Relaxed structures from a DFT study of O on C's site in SiC (P63mc); 4H polytype, hexagonal (h) C site

They can include metastable forms, forms that only their symmetry keeps from distorting, and reference structures, such as a clean host or a free molecule. Many lattices were held, and may come from another functional.

A supercell with the defect (35 C, 1 O and 36 Si atoms, charge +1, net moment 1 μB), relaxed in r2SCAN:
72
Lattice="9.228 0 0 4.614 7.9917 0 0 0 10.0714" pbc="T T T"
Si 4.61 2.663 0.004
Si 7.696 2.66 0.008
Si 6.151 5.332 0.004
C 7.724 2.645 1.936
C 1.558 2.66 1.886
C 4.624 2.662 1.89
C 3.081 5.325 1.881
C 6.159 5.32 1.89
C 9.231 5.325 1.887
C 4.627 7.977 1.887
C 7.698 7.987 1.888
C 10.77 7.991 1.887
Si 9.281 1.746 2.44
Si 3.099 1.767 2.515
Si 6.156 1.769 2.523
Si 4.618 4.437 2.516
Si 7.698 4.44 2.523
Si 10.768 4.442 2.502
Si 6.171 7.088 2.514
Si 9.236 7.099 2.517
Si 12.303 7.101 2.502
O 9.551 1.589 4.242
C 3.091 1.766 4.41
C 6.121 1.768 4.411
C 4.608 4.443 4.41
C 10.748 4.416 4.397
C 7.68 4.471 4.413
C 6.169 7.096 4.41
C 9.242 7.096 4.412
C 12.316 7.131 4.397
Si 6.151 0.003 5.044
Si 1.614 2.669 5.029
Si 4.609 2.672 5.047
Si 3.076 5.327 5.034
Si 6.142 5.328 5.048
Si 9.224 5.327 5.044
Si 4.647 7.923 5.029
Si 7.709 7.981 5.042
Si 7.478 2.786 5.152
C 6.151 0.005 6.924
C 9.225 0.031 6.889
C 4.603 2.668 6.931
C 10.737 2.651 6.889
C 6.143 5.336 6.932
C 9.223 5.326 6.924
C 12.294 5.333 6.915
C 7.692 7.99 6.923
C 7.658 2.682 6.986
Si 1.543 0.885 7.549
Si 3.066 3.554 7.543
Si 4.606 6.223 7.543
Si 4.611 0.891 7.559
Si 7.68 0.897 7.559
Si 6.125 3.567 7.588
Si 9.215 3.556 7.559
Si 7.686 6.217 7.559
Si 10.758 6.22 7.555
C 1.539 0.887 9.44
C 4.614 0.889 9.449
C 3.07 3.552 9.438
C 4.611 6.22 9.438
C 7.689 6.214 9.449
C 10.763 6.217 9.446
C 7.692 0.887 9.451
C 6.146 3.555 9.479
C 9.23 3.551 9.451
Si 6.15 0 10.069
Si 1.541 2.663 10.057
Si 9.227 5.33 10.069
Si 12.3 5.33 10.061
Si 4.616 7.989 10.058
Si 7.694 7.989 10.068

A supercell with the defect (127 C, 1 O and 128 Si atoms, charge +1, net moment 1 μB), relaxed in r2SCAN:
256
Lattice="12.304 0 0 6.152 10.6556 0 0 0 20.1428" pbc="T T T"
Si 7.695 2.659 0
Si 10.782 2.653 0.008
Si 9.234 5.323 0.001
C 9.233 -0.001 1.889
C 10.802 2.642 1.943
C 1.56 2.659 1.886
C 4.627 2.662 1.883
C 7.701 2.662 1.89
C 3.08 5.324 1.887
C 6.156 5.325 1.887
C 9.236 5.318 1.891
C 12.307 5.323 1.889
C 4.619 7.99 1.887
C 7.698 7.98 1.884
C 10.772 7.986 1.888
C 13.846 7.989 1.887
C 6.168 10.639 1.887
C 9.24 10.648 1.886
C 12.312 10.653 1.888
Si 12.362 1.744 2.44
Si 3.106 1.766 2.508
Si 6.163 1.773 2.518
Si 9.229 1.77 2.527
Si 4.62 4.438 2.515
Si 7.693 4.439 2.519
Si 10.773 4.442 2.527
Si 13.846 4.442 2.504
Si 6.157 7.1 2.515
Si 9.237 7.097 2.518
Si 12.31 7.102 2.518
Si 15.383 7.103 2.513
Si 7.714 9.748 2.509
Si 10.78 9.761 2.517
Si 13.847 9.764 2.518
Si 16.919 9.765 2.504
O 12.656 1.578 4.239
C 3.106 1.764 4.405
C 6.147 1.775 4.412
C 9.182 1.774 4.415
C 4.611 4.44 4.41
C 7.682 4.447 4.414
C 13.821 4.41 4.399
C 10.75 4.475 4.417
C 6.153 7.11 4.41
C 9.23 7.11 4.412
C 12.311 7.098 4.412
C 15.381 7.106 4.408
C 7.714 9.75 4.407
C 10.781 9.761 4.411
C 13.852 9.767 4.412
C 16.936 9.807 4.399
Si 6.159 0 5.039
Si 9.224 0.007 5.044
Si 1.626 2.666 5.028
Si 4.628 2.666 5.039
Si 7.662 2.676 5.048
Si 3.076 5.324 5.035
Si 6.144 5.333 5.038
Si 9.208 5.345 5.048
Si 12.297 5.328 5.045
Si 4.618 7.996 5.035
Si 7.697 7.979 5.038
Si 10.771 7.987 5.039
Si 13.842 7.993 5.039
Si 6.192 10.587 5.028
Si 9.252 10.642 5.039
Si 10.547 2.783 5.149
C 3.077 0 6.921
C 6.151 0.002 6.924
C 9.225 0.007 6.924
C 12.303 0.034 6.886
C 13.814 2.65 6.887
C 4.605 2.665 6.922
C 7.673 2.671 6.933
C 6.142 5.334 6.924
C 9.214 5.34 6.932
C 12.297 5.328 6.924
C 15.369 5.329 6.917
C 7.685 7.999 6.921
C 10.764 7.992 6.924
C 13.839 7.994 6.923
C 16.912 8.002 6.917
C 10.73 2.687 6.984
Si 3.067 3.553 7.545
Si 6.147 8.886 7.544
Si 1.542 0.886 7.554
Si 4.614 0.888 7.558
Si 7.681 0.894 7.562
Si 10.753 0.898 7.558
Si 6.137 3.558 7.564
Si 9.192 3.572 7.587
Si 12.288 3.558 7.559
Si 4.605 6.22 7.554
Si 7.677 6.224 7.563
Si 10.756 6.219 7.562
Si 13.834 6.22 7.557
Si 9.227 8.879 7.558
Si 12.3 8.881 7.558
Si 15.372 8.884 7.557
C 1.531 0.89 9.44
C 4.608 0.888 9.447
C 10.76 0.89 9.445
C 3.061 3.55 9.437
C 12.297 3.552 9.446
C 4.604 6.219 9.444
C 13.833 6.217 9.447
C 6.144 8.89 9.436
C 9.222 8.881 9.447
C 12.297 8.881 9.449
C 15.372 8.883 9.446
C 7.683 0.892 9.452
C 6.138 3.556 9.452
C 9.206 3.562 9.47
C 7.678 6.222 9.452
C 10.757 6.216 9.452
Si 3.072 0.001 10.073
Si 6.147 0.002 10.076
Si 9.221 0.003 10.075
Si 12.297 0.006 10.073
Si 4.604 2.665 10.072
Si 7.676 2.668 10.085
Si 10.754 2.669 10.074
Si 13.833 2.665 10.074
Si 6.142 5.332 10.076
Si 9.217 5.336 10.084
Si 12.297 5.33 10.075
Si 15.371 5.33 10.07
Si 7.683 7.998 10.072
Si 10.761 7.993 10.076
Si 13.836 7.994 10.074
Si 16.911 7.997 10.069
C 3.072 0.002 11.958
C 6.148 0.002 11.961
C 9.225 0.003 11.96
C 12.301 0.003 11.957
C 4.608 2.666 11.958
C 7.683 2.665 11.967
C 10.761 2.666 11.96
C 13.838 2.665 11.958
C 6.147 5.33 11.961
C 9.223 5.333 11.967
C 12.3 5.329 11.96
C 15.376 5.328 11.956
C 7.685 7.996 11.958
C 10.762 7.994 11.961
C 13.839 7.993 11.959
C 16.916 7.995 11.955
Si 3.073 1.778 12.591
Si 6.147 1.778 12.594
Si 9.224 1.779 12.593
Si 12.3 1.779 12.591
Si 4.611 4.442 12.59
Si 7.686 4.443 12.594
Si 10.763 4.443 12.593
Si 13.839 4.442 12.59
Si 6.149 7.107 12.59
Si 9.225 7.108 12.594
Si 12.302 7.106 12.591
Si 15.378 7.106 12.588
Si 7.688 9.771 12.591
Si 10.764 9.77 12.591
Si 13.84 9.77 12.591
Si 16.916 9.771 12.59
C 3.077 1.778 14.484
C 6.153 1.778 14.486
C 9.23 1.778 14.486
C 12.305 1.778 14.484
C 4.615 4.442 14.484
C 7.691 4.442 14.487
C 10.768 4.442 14.486
C 13.844 4.442 14.483
C 6.154 7.106 14.483
C 9.229 7.106 14.486
C 12.306 7.105 14.484
C 15.382 7.106 14.482
C 7.692 9.77 14.484
C 10.768 9.77 14.484
C 13.844 9.77 14.484
C 16.92 9.77 14.483
Si 0.001 0.001 15.106
Si 3.077 0.001 15.106
Si 6.153 0.001 15.107
Si 9.229 0.001 15.107
Si 1.539 2.665 15.106
Si 4.615 2.665 15.107
Si 7.691 2.665 15.109
Si 10.767 2.665 15.108
Si 3.077 5.329 15.105
Si 6.152 5.329 15.107
Si 9.229 5.328 15.109
Si 12.305 5.328 15.107
Si 4.615 7.993 15.105
Si 7.691 7.993 15.107
Si 10.767 7.993 15.107
Si 13.843 7.992 15.106
C 9.232 -0.001 16.997
C 1.541 2.663 16.996
C 4.618 2.663 16.995
C 7.695 2.663 16.999
C 10.77 2.662 16.998
C 3.078 5.327 16.995
C 6.154 5.327 16.996
C 9.232 5.324 16.999
C 12.307 5.326 16.997
C 4.616 7.991 16.995
C 7.693 7.989 16.996
C 10.769 7.99 16.995
C 13.845 7.99 16.995
C 6.155 10.654 16.996
C 9.232 10.654 16.995
C 12.308 10.654 16.995
Si 1.542 0.885 17.62
Si 4.618 0.886 17.622
Si 7.692 0.886 17.624
Si 10.769 0.886 17.624
Si 9.234 3.547 17.629
Si 12.306 3.549 17.624
Si 3.08 3.551 17.621
Si 6.156 3.55 17.623
Si 4.616 6.214 17.622
Si 7.693 6.212 17.624
Si 10.768 6.213 17.624
Si 13.844 6.214 17.623
Si 6.154 8.875 17.621
Si 9.231 8.876 17.622
Si 12.306 8.877 17.623
Si 15.382 8.877 17.623
C 1.544 0.882 19.518
C 4.619 0.884 19.518
C 7.693 0.884 19.52
C 10.772 0.881 19.526
C 3.083 3.549 19.518
C 6.159 3.548 19.519
C 9.24 3.542 19.535
C 12.31 3.546 19.525
C 4.617 6.212 19.519
C 7.694 6.208 19.519
C 10.769 6.21 19.52
C 13.844 6.211 19.52
C 6.156 8.871 19.519
C 9.232 8.873 19.518
C 12.306 8.875 19.519
C 15.382 8.876 19.52
Si 1.55 2.66 20.125
Si 4.623 2.66 20.136
Si 3.08 5.326 20.137
Si 6.156 5.324 20.139
Si 12.307 5.327 20.139
Si 4.616 7.987 20.138
Si 7.697 7.983 20.136
Si 10.771 7.987 20.14
Si 13.844 7.989 20.139
Si 6.16 10.645 20.126
Si 9.237 10.649 20.135
Si 12.309 10.652 20.14
Si 15.381 10.652 20.139

A supercell with the defect (35 C, 1 O and 36 Si atoms, charge +1, net moment 1 μB), relaxed in HSE06 with r2SCAN's correction to the forces for the k-mesh:
72
Lattice="9.2062 0 0 4.6031 7.9728 0 0 0 10.0483" pbc="T T T"
Si 4.595 2.654 0.005
Si 7.674 2.652 0.01
Si 6.133 5.317 0.005
Si 9.202 5.315 -0.001
Si 10.735 7.971 -0.001
C 7.705 2.638 1.933
C 1.554 2.654 1.885
C 4.613 2.655 1.887
C 3.073 5.312 1.878
C 6.144 5.307 1.887
C 9.209 5.312 1.884
C 4.616 7.957 1.885
C 7.679 7.968 1.885
C 10.744 7.971 1.884
Si 9.261 1.744 2.438
Si 3.094 1.765 2.511
Si 6.144 1.766 2.519
Si 4.61 4.429 2.511
Si 7.682 4.431 2.519
Si 10.745 4.434 2.498
Si 6.159 7.073 2.511
Si 9.216 7.084 2.513
Si 12.276 7.085 2.498
O 9.529 1.595 4.236
C 3.089 1.767 4.401
C 6.114 1.77 4.403
C 4.604 4.439 4.401
C 10.728 4.412 4.388
C 7.669 4.465 4.404
C 6.16 7.087 4.401
C 9.226 7.085 4.403
C 12.292 7.12 4.388
Si 6.14 0.006 5.033
Si 1.61 2.666 5.018
Si 4.601 2.67 5.037
Si 3.072 5.318 5.023
Si 6.13 5.319 5.037
Si 9.206 5.318 5.034
Si 4.638 7.911 5.018
Si 7.693 7.966 5.032
Si 7.463 2.783 5.143
C 6.137 0.005 6.91
C 9.204 0.032 6.876
C 10.712 2.644 6.875
C 4.592 2.661 6.917
C 6.129 5.324 6.917
C 9.202 5.313 6.91
C 12.265 5.321 6.901
C 7.675 7.972 6.909
C 7.641 2.676 6.971
Si 1.537 0.881 7.534
Si 4.598 0.887 7.543
Si 7.66 0.892 7.544
Si 3.055 3.544 7.527
Si 9.191 3.545 7.544
Si 4.593 6.207 7.527
Si 7.666 6.2 7.543
Si 10.731 6.203 7.54
Si 6.108 3.557 7.573
C 1.528 0.88 9.42
C 4.597 0.882 9.429
C 7.667 0.88 9.432
C 3.057 3.538 9.417
C 9.202 3.537 9.432
C 4.594 6.201 9.418
C 7.664 6.195 9.429
C 10.731 6.198 9.426
C 6.125 3.542 9.46
Si 1.534 2.655 10.036
Si 12.268 5.315 10.039
Si 4.601 7.968 10.037
Si 7.672 7.969 10.046

A supercell with the defect (35 C, 1 O and 36 Si atoms, charge +1, net moment 1 μB), relaxed in PBEsol with r2SCAN's correction to the forces for the k-mesh:
72
Lattice="9.2371 0 0 4.6185 7.9995 0 0 0 10.0796" pbc="T T T"
Si 4.613 2.662 0.002
Si 7.7 2.661 0.005
Si 6.154 5.334 0.001
C 1.554 2.663 1.896
C 4.626 2.664 1.891
C 7.723 2.652 1.929
C 3.083 5.33 1.884
C 6.164 5.326 1.89
C 9.24 5.331 1.888
C 4.629 7.987 1.895
C 7.704 7.995 1.889
C 10.781 7.997 1.888
Si 9.276 1.757 2.444
Si 3.1 1.771 2.518
Si 6.162 1.772 2.519
Si 4.625 4.443 2.517
Si 7.708 4.449 2.518
Si 10.781 4.451 2.508
Si 6.178 7.1 2.516
Si 9.246 7.109 2.52
Si 12.317 7.107 2.508
O 9.46 1.654 4.301
C 3.093 1.773 4.415
C 6.147 1.77 4.411
C 10.767 4.433 4.404
C 4.621 4.451 4.413
C 7.705 4.476 4.411
C 6.18 7.117 4.412
C 9.255 7.112 4.416
C 12.33 7.135 4.404
Si 6.161 0.001 5.05
Si 1.621 2.689 5.048
Si 3.085 5.333 5.042
Si 9.242 5.34 5.05
Si 4.643 7.925 5.047
Si 7.719 7.995 5.049
Si 4.619 2.678 5.052
Si 7.487 2.795 5.147
Si 6.15 5.336 5.053
C 6.161 0.002 6.931
C 9.238 0.024 6.905
C 4.614 2.667 6.937
C 10.757 2.655 6.906
C 6.156 5.34 6.936
C 9.237 5.33 6.931
C 12.312 5.336 6.925
C 7.702 7.998 6.931
C 7.686 2.675 6.974
Si 1.544 0.883 7.561
Si 4.617 0.887 7.566
Si 7.692 0.889 7.566
Si 3.072 3.554 7.553
Si 6.138 3.565 7.582
Si 9.231 3.556 7.568
Si 4.614 6.224 7.552
Si 7.695 6.22 7.566
Si 10.771 6.221 7.563
C 3.069 3.548 9.45
C 4.61 6.22 9.45
C 1.534 0.882 9.452
C 4.613 0.883 9.457
C 7.693 0.882 9.459
C 9.233 3.549 9.46
C 6.149 3.551 9.478
C 7.691 6.215 9.458
C 10.769 6.217 9.454
Si 1.538 2.663 10.07
Si 9.234 5.333 10.077
Si 12.31 5.332 10.071
Si 4.617 7.996 10.07
Si 7.699 7.995 10.077
Si 10.771 7.996 10.077
